Relaxed point defects in HgSnCu2Te4 (I-42m)

Each is one defect in a periodic cell, named by the atoms that it adds and removes. Nearby atoms may have rearranged, and its site needn't be the most stable one. Unless it was free, the lattice is the bulk crystal's, which may come from another functional.

One Te vacancy (Cu12Hg6Sn6Te23), relaxed in r2SCAN:
47
Lattice="3.1293 -9.3879 -6.1831 3.1293 9.3879 -6.1831 12.5172 25.0344 0" pbc="T T T"
Hg 12.472 12.482 -12.31
Te 10.906 10.93 -10.55
Te 17.157 23.389 -10.546
Cu 9.395 6.224 -9.339
Cu 12.549 15.659 -9.253
Cu 15.683 18.819 -9.285
Cu 15.572 24.992 -9.286
Cu 9.379 12.538 -9.215
Cu 5.874 3.45 -8.886
Te 4.778 7.821 -7.964
Te 10.942 7.776 -7.96
Te 14.018 23.435 -7.951
Te 4.799 -4.819 -7.89
Te 4.663 1.484 -7.939
Te 7.823 4.717 -7.927
Te 7.708 11.083 -7.892
Te 10.985 14.084 -7.923
Te 14.07 17.293 -7.947
Te 10.97 20.335 -7.913
Hg 15.296 15.289 -6.448
Hg 3.229 -3.159 -6.302
Hg 9.348 9.478 -6.327
Sn 12.471 12.467 -6.173
Sn 12.505 25.026 -6.199
Hg 15.616 28.146 -6.176
Sn 6.258 -0.006 -6.15
Sn 6.242 6.226 -6.147
Hg 9.261 15.492 -6.126
Sn 12.462 18.741 -6.128
Sn 5.84 12.097 -5.903
Te 7.873 7.787 -4.48
Te 7.653 13.911 -4.491
Te 14.04 20.38 -4.477
Te 4.688 -1.571 -4.433
Te 4.698 4.674 -4.405
Te 10.923 10.927 -4.425
Te 10.896 17.169 -4.424
Te 10.965 23.485 -4.422
Te 14.044 26.565 -4.42
Cu 3.188 0.055 -3.107
Cu 3.124 6.188 -3.074
Cu 9.335 12.51 -3.15
Cu 9.379 18.757 -3.071
Cu 12.525 21.932 -3.075
Cu 6.586 9.005 -2.705
Te 10.936 20.359 -1.762
Te 4.638 7.793 -1.734
